Relaxed surfaces of K2SnS3 (P-1)

Miller indices refer to the conventional cell with roughly a = 6.7 Å, b = 7.4 Å, c = 8.3 Å, alpha = 74.7°, beta = 71.7°, gamma = 66.7°. A slab's termination, or an adsorbate's site, needn't be the most stable one. Unless it was free, the lattice is the bulk crystal's, which may come from another functional.

A (001) slab (8 K, 12 S and 4 Sn atoms), relaxed in r2SCAN+rVV10:
24
Lattice="6.6574 0 0 2.8452 6.8135 0 0 0 30.0456" pbc="T T F"
S 5.015 1.502 7.743
K 1.617 1.871 8.06
S 8.184 4.561 9.515
Sn 4.962 0.05 9.564
K 4.753 4.033 9.832
S 2.794 0.339 10.74
S 6.247 1.148 11.41
Sn 4.11 1.349 12.597
K 7.241 4.048 12.684
S 3.79 3.648 12.896
K 3.621 6.54 14.058
S 6.866 6.734 14.451
S 7.197 2.606 15.595
K 3.785 2.8 15.987
S 3.615 5.692 17.149
Sn 7.107 1.178 17.449
K 6.822 5.292 17.362
S 4.97 1.378 18.635
S 1.767 2.188 19.305
K 2.652 5.307 20.213
Sn 6.255 2.476 20.481
S 5.879 4.779 20.53
K 2.943 0.655 21.985
S 6.202 1.024 22.302

A (101) slab (8 K, 12 S and 4 Sn atoms), relaxed in r2SCAN+rVV10:
24
Lattice="7.3837 0 0 -0.521 8.9526 0 0 0 24.3656" pbc="T T F"
K 5.225 0.646 7.9
S 2.5 7.229 7.902
S 1.406 1.968 7.963
K 0.086 5.22 8.441
S 4.905 3.619 9.009
Sn 1.215 8.747 9.104
Sn 2.807 2.933 9.769
S 6.548 8.004 9.987
K 4.015 6.272 10.652
S 3.183 0.769 10.872
S 1.478 4.278 11.156
K 6.49 1.966 11.459
K 0.164 6.622 12.906
S 5.176 4.31 13.209
S 3.471 7.819 13.494
K 2.639 2.316 13.714
S 0.106 0.584 14.379
Sn 3.847 5.654 14.596
Sn 4.918 8.794 15.261
S 1.749 4.969 15.356
K 6.568 3.368 15.924
S 5.248 6.62 16.403
S 4.154 1.359 16.464
K 1.429 7.942 16.465

A (110) slab (8 K, 12 S and 4 Sn atoms), relaxed in r2SCAN+rVV10:
24
Lattice="7.8075 0 0 -0.0109 8.1522 0 0 0 25.3975" pbc="T T F"
K 0.226 7.54 8.057
S 2.429 1.727 8.279
S 3.35 6.078 8.299
K 5.095 3.447 8.927
Sn 3.684 0.123 9.407
S 7.729 4.951 9.844
S 5.898 0.58 10.058
Sn 2.167 5.358 10.349
K 0.666 2.097 11.152
S 2.491 7.564 11.46
S 3.404 3.87 11.666
K 5.796 6.073 12.164
K 4.624 1.358 13.234
S 7.016 3.561 13.732
S 0.11 8.02 13.938
K 1.946 5.333 14.245
Sn 0.445 2.073 15.048
S 4.522 6.851 15.339
S 2.691 2.48 15.554
Sn 6.736 7.307 15.991
K 5.325 3.984 16.47
S 7.069 1.353 17.098
S 0.183 5.704 17.119
K 2.376 8.043 17.34

A (100) slab (8 K, 12 S and 4 Sn atoms), relaxed in r2SCAN+rVV10:
24
Lattice="7.3837 0 0 2.0443 7.8917 0 0 0 26.5079" pbc="T T F"
K 2.19 0.96 8.031
S 4.773 5.764 8.123
S 1.227 3.945 8.849
Sn 2.759 5.868 9.279
S 8.923 7.867 9.461
K 5.552 2.933 9.658
K 6.514 6.283 11.016
S 3.15 1.287 11.089
Sn 1.798 3.206 11.135
S 3.317 5.084 11.574
S 7.214 3.288 12.395
K 0.547 0.122 12.676
K 4.584 2.396 13.832
S 7.344 7.122 14.113
S 3.858 5.325 14.934
S 1.981 1.231 15.419
Sn 5.377 7.203 15.373
K 8.045 4.127 15.492
K 9.006 7.477 16.85
S 5.635 2.543 17.046
Sn 4.416 4.542 17.229
S 5.948 6.465 17.659
S 2.402 4.646 18.385
K 2.941 1.558 18.477

A (111) slab (8 K, 12 S and 4 Sn atoms), relaxed in r2SCAN+rVV10:
24
Lattice="7.8075 0 0 3.2398 8.3621 0 0 0 25.4658" pbc="T T F"
K 8.237 1.579 7.977
S 7.89 4.655 8.448
S 3.733 6.38 8.394
S 3.281 2.403 9.188
Sn 2.28 4.532 9.22
K 7.697 7.729 9.259
Sn 3.713 7.217 10.714
S 6.986 0.82 10.757
K 5.784 3.861 10.923
S 2.432 5.329 11.589
S 5.827 7.128 11.716
K 1.914 1.923 12.196
K 8.473 7.585 13.27
S 4.56 2.38 13.75
S 7.954 4.179 13.876
K 4.602 5.647 14.543
S 0.161 0.326 14.709
Sn 6.674 2.291 14.752
K 2.69 1.778 16.207
Sn 8.107 4.975 16.246
S 7.106 7.105 16.278
S 2.496 4.853 17.017
S 6.654 3.128 17.072
K 9.957 7.929 17.489

A (211) slab (16 K, 24 S and 8 Sn atoms), relaxed in r2SCAN+rVV10:
48
Lattice="9.5283 0 0 -1.6479 11.1593 0 0 0 28.9909" pbc="T T F"
S 6.318 4.27 7.699
S 5.766 0.602 9.335
Sn 6.982 2.605 9.367
K -0.311 5.772 9.449
Sn 5.322 5.553 9.53
S -0.21 2.549 9.632
S 2.975 5.649 9.606
K 3.008 2.398 9.739
K 3.521 8.776 9.667
K 7.082 10.589 9.679
S 6.498 7.564 9.812
S 0.525 10.013 10.922
S 5.996 3.878 11.252
S 0.12 6.367 12.615
K 5.304 0.734 12.679
Sn 1.263 8.402 12.689
Sn 1.241 0.173 12.819
K 8.862 3.361 12.826
S 8.431 0.115 12.861
K 3.18 5.265 12.871
S 3.593 8.552 12.854
S 2.407 2.191 13.005
K 6.768 7.963 13.025
S 6.027 4.9 14.46
S 0.275 9.683 14.531
S 5.543 1.232 15.986
K -0.467 6.619 15.966
S -0.482 3.308 16.13
S 2.709 6.031 16.137
K 3.121 9.317 16.119
K 8.616 0.062 16.165
Sn 6.708 3.25 16.172
K 2.645 2.689 16.312
Sn 5.038 6.18 16.302
S 6.181 8.215 16.375
S 0.305 10.704 17.739
S 5.776 4.569 18.069
S -0.196 7.018 19.179
K 4.942 1.025 19.252
K 8.748 3.993 19.312
K 2.78 5.806 19.324
S 8.159 0.874 19.359
S 3.327 8.933 19.384
K 6.612 8.81 19.542
Sn 0.98 9.029 19.461
Sn 0.967 0.817 19.623
S 2.183 2.821 19.656
S -0.016 10.312 21.292

A (1-10) slab (12 K, 18 S and 6 Sn atoms), relaxed in r2SCAN+rVV10 with the first 14 atoms held:
36
Lattice="8.1522 0 0 -3.7137 11.0874 0 0 0 29.1525" pbc="T T F"
K -0.278 4.301 12.18
K 4.727 7.709 13.096
K 2.132 11.038 13.3
S -0.568 9.145 13.62
Sn 4.588 3.827 13.742
S 2.377 4.951 13.928
S 0.176 1.683 14.374
S 6.135 5.246 14.779
S 3.934 1.977 15.224
Sn 1.723 3.101 15.41
S 3.166 8.871 15.533
K 0.465 6.978 15.853
K -2.129 10.307 16.056
K 6.589 2.627 16.973
S 3.288 7.982 7.82
K -2.02 9.041 8.446
K 3.96 5.34 9.577
Sn 2.773 8.995 9.842
S 0.529 10.081 10.045
S -1.62 6.697 10.588
S 4.372 10.321 10.937
S 2.13 7.176 11.435
Sn -0.094 8.205 11.526
S 4.913 2.929 11.61
K 2.367 0.796 12.162
K 3.944 6.133 16.991
S 1.398 3.999 17.543
Sn 2.691 9.811 17.627
S 0.468 10.839 17.718
S -1.774 7.695 18.215
S 7.931 0.232 18.564
S 2.069 7.935 19.108
Sn -0.176 9.021 19.31
K 2.351 1.588 19.575
K 4.618 8.975 20.707
S -0.691 10.034 21.333

A (11-1) slab (12 K, 18 S and 6 Sn atoms), relaxed in r2SCAN+rVV10 with the first 16 atoms held:
36
Lattice="7.8075 0 0 -3.2617 11.4238 0 0 0 29.3457" pbc="T T F"
Sn 2.143 8.958 11.838
K 0.06 2.536 12.372
K -2.004 10.305 13.045
Sn 3.72 3.884 13.58
S 3.406 1.419 13.687
S 3.342 8.223 13.709
S 5.905 4.604 13.992
K 0.652 6.392 13.997
K 1.96 10.73 15.349
S -0.031 1.094 15.354
S -0.73 8.899 15.637
S 2.468 4.279 15.659
Sn 2.154 1.814 15.766
K 4.616 6.817 16.301
K 5.814 3.162 16.973
Sn 0.47 8.164 17.508
S 5.516 0.58 7.966
K 0.109 9.761 8.743
Sn 3.613 11.11 9.609
S 3.336 8.626 9.706
S 1.26 0.336 10.11
K 3.711 2.08 10.06
K 5.085 6.627 11.539
S -0.075 8.264 11.538
S 2.58 4.619 11.674
S 2.427 11.422 11.786
S 0.185 5.7 17.56
S 3.293 1.079 17.672
S 2.687 8.858 17.808
K -2.473 10.495 17.807
S 4.614 5.362 19.236
K 2.163 3.618 19.285
S -0.724 8.495 19.64
Sn -1.001 6.012 19.736
K 2.503 7.361 20.602
S 0.357 5.118 21.379

A (210) slab (16 K, 24 S and 8 Sn atoms), relaxed in r2SCAN+rVV10:
48
Lattice="8.1522 0 0 -1.8411 13.5366 0 0 0 28.9767" pbc="T T F"
S 4.038 0.658 8.148
K -0.497 12.419 8.06
S 7.838 1.517 8.489
S 4.849 11.148 8.791
Sn 4.407 13.422 9.01
K 5.526 3.604 9.055
Sn 3.392 0.949 10.501
K 2.33 10.565 10.78
S 2.996 3.209 10.928
K 1.573 5.903 11.097
S 4.192 7.763 11.171
S 0.054 12.829 11.218
S 5.572 0.204 11.394
S -0.107 8.629 11.481
S 6.837 4.759 11.711
K 0.126 1.971 11.751
Sn 6.411 7.047 12.01
K 5.823 11.001 12.027
Sn 3.563 8.012 13.559
K 4.222 3.966 13.767
S 3.167 10.289 13.897
K 1.615 13.041 14.135
S 2.055 6.377 14.284
S 5.774 7.265 14.383
S 6.113 1.326 14.593
S 1.68 2.213 14.693
K 0.279 9.086 14.842
S -1.273 11.838 15.079
K -0.487 4.624 15.21
Sn 0.172 0.579 15.417
Sn 5.476 1.544 16.967
K 4.223 11.126 16.95
K 3.608 6.62 17.226
S 5.05 3.831 17.265
S 2.001 13.498 17.496
S 6.315 8.387 17.582
S 7.695 0.828 17.806
S 1.839 9.298 17.759
K 2.162 2.688 17.88
S 0.739 5.381 18.048
K -0.436 11.562 18.197
Sn 0.342 7.641 18.476
K 6.361 4.987 19.922
Sn 5.639 8.705 19.966
S 5.197 10.979 20.185
S 4.049 7.073 20.487
S -0.303 7.932 20.828
K 2.39 9.708 20.917

A (201) slab (16 K, 24 S and 8 Sn atoms), relaxed in r2SCAN+rVV10:
48
Lattice="7.3837 0 0 1.5234 15.7199 0 0 0 27.5707" pbc="T T F"
S 1.047 3.143 7.681
S 4.634 5.047 7.771
K 5.188 1.904 7.918
S 4.489 15.383 8.703
Sn 2.595 4.683 8.838
K 4.22 7.871 8.888
Sn 1.655 1.471 9.373
S 1.467 6.496 9.835
K 2.154 13.655 9.969
S 7.03 0.979 10.504
K 6.441 4.322 10.523
S 3.123 3.027 10.619
S 3.415 10.371 10.769
S 6.966 12.261 10.941
K 7.63 9.07 11.176
K 6.008 15.373 11.573
S 5.208 7.02 11.847
Sn 4.934 11.923 12.018
Sn 3.877 8.779 12.629
K 2.55 5.352 12.765
S 3.575 13.643 12.845
K 0.628 0.68 13.628
S 7.314 3.901 13.748
S 3.817 1.997 13.756
S 1.905 8.408 13.823
S 5.402 10.313 13.814
K 1.208 11.63 13.942
S 7.167 14.387 14.726
K 6.67 6.958 14.805
Sn 5.342 3.531 14.941
Sn 4.285 0.387 15.553
S 4.012 5.29 15.724
K 4.734 12.657 15.998
K 1.589 3.24 16.395
S 2.253 0.049 16.63
S 5.805 1.939 16.801
K 2.779 7.988 17.048
S 6.096 9.283 16.952
S 2.189 11.331 17.067
K 8.589 14.374 17.602
S 7.752 5.814 17.735
Sn 7.565 10.839 18.198
K 4.999 4.439 18.683
Sn 6.624 7.627 18.733
S 6.254 12.647 18.868
K 4.031 10.406 19.652
S 4.585 7.263 19.8
S 8.172 9.167 19.89

A (212) slab (16 K, 24 S and 8 Sn atoms), relaxed in r2SCAN+rVV10:
48
Lattice="8.9677 0 0 -2.3917 13.4502 0 0 0 27.9806" pbc="T T F"
S 4.889 6.787 7.986
K -0.765 7.858 8.005
S 1.109 5.352 8.368
Sn 2.633 6.993 9.025
S 1.902 9.203 9.087
K 3.309 3.238 9.272
Sn 5.696 6.045 10.187
K 4.788 9.916 10.22
S 6.285 3.789 10.285
S 2.003 13.271 10.702
K 7.705 1.183 10.789
S 7.119 7.732 10.995
S -1.84 12.018 11.113
S 3.502 6.221 11.262
K 0.065 5.133 11.471
Sn 2.195 0.084 11.8
S 1.585 2.358 11.857
K 0.463 9.676 11.982
Sn 2.844 12.663 12.962
K 4.496 3.395 13.075
S 3.503 10.42 13.067
K 4.996 7.755 13.701
S 6.608 0.934 13.767
S 1.563 6.749 13.971
S 0.63 12.782 14.009
S 6.945 5.146 14.214
K 6.165 11.776 14.279
K 0.089 2.686 14.906
S -1.309 9.111 14.914
Sn -0.65 6.868 15.019
K 1.73 9.855 15.999
S 3 3.723 16.124
Sn 2.39 5.997 16.181
K 4.52 0.948 16.509
S -1.309 13.31 16.719
S 4.034 7.513 16.867
S 4.042 11.799 16.985
K 5.847 4.898 17.192
S 0.19 6.26 17.279
S 7.267 2.291 17.695
Sn 7.857 0.036 17.794
K 6.373 9.615 17.761
K 1.276 2.843 18.709
S 0.292 10.328 18.894
Sn -0.44 12.538 18.955
S 3.476 0.729 19.612
K 2.958 11.673 19.975
S 6.272 12.744 19.995

A (212) slab (24 K, 36 S and 12 Sn atoms), relaxed in r2SCAN+rVV10:
72
Lattice="8.9677 0 0 -2.3917 13.4502 0 0 0 33.7902" pbc="T T F"
S 4.9 6.849 7.984
K -0.753 7.859 8.004
S 1.129 5.36 8.345
Sn 2.641 7.002 9.029
S 1.899 9.208 9.103
K 3.296 3.221 9.267
S 6.304 3.786 10.193
Sn 5.708 6.043 10.163
K 4.811 9.911 10.184
S 2.003 13.315 10.714
K 7.722 1.176 10.786
S 7.134 7.719 10.994
S 3.521 6.192 11.249
S -1.829 11.994 11.158
K 0.049 5.1 11.436
Sn 2.191 0.083 11.827
S 1.571 2.35 11.865
K 0.467 9.658 11.983
K 4.535 3.357 12.981
S 3.526 10.44 13.028
Sn 2.867 12.684 12.952
K 5.015 7.779 13.662
S 6.649 0.936 13.771
S 1.473 6.79 13.815
S 0.665 12.779 14.028
S 6.858 5.149 14.231
K 6.165 11.748 14.334
K 0.046 2.776 14.99
Sn -0.684 6.845 14.988
S -1.346 9.083 15.063
K 1.74 9.947 15.821
S 3.079 3.687 15.869
Sn 2.433 5.935 15.939
K 4.576 1.016 16.469
S 3.885 7.589 16.731
S -1.339 13.437 16.666
S 0.283 5.995 17.124
S 4.026 11.843 17.059
K 5.727 4.965 17.321
Sn 7.871 0.047 17.851
S 7.224 2.295 17.921
K 6.172 9.485 17.969
S 0.29 10.349 18.727
K 1.29 3.206 18.8
Sn -0.372 12.587 18.803
K 1.746 7.684 19.456
S 3.446 0.832 19.559
S 7.247 6.653 19.762
S 3.654 5.046 20.02
S 6.439 12.642 19.975
K 2.897 11.653 20.128
K 5.768 2.625 20.81
Sn 5.045 6.748 20.838
S 4.386 8.992 20.762
K -1.523 9.774 21.808
S -0.235 3.632 21.925
Sn -0.856 5.899 21.963
K 1.287 0.882 22.354
S 4.391 13.239 22.541
S 0.773 7.438 22.632
S 0.778 11.712 22.796
K 2.582 4.806 23.004
S 5.908 6.117 23.076
S 3.999 2.196 23.597
K 3.101 9.521 23.606
Sn 2.204 13.389 23.627
K 7.007 2.76 24.523
S 6.013 10.224 24.687
Sn 5.271 12.43 24.761
S 0.207 0.622 25.445
K -0.303 11.573 25.786
S 3.012 12.583 25.806
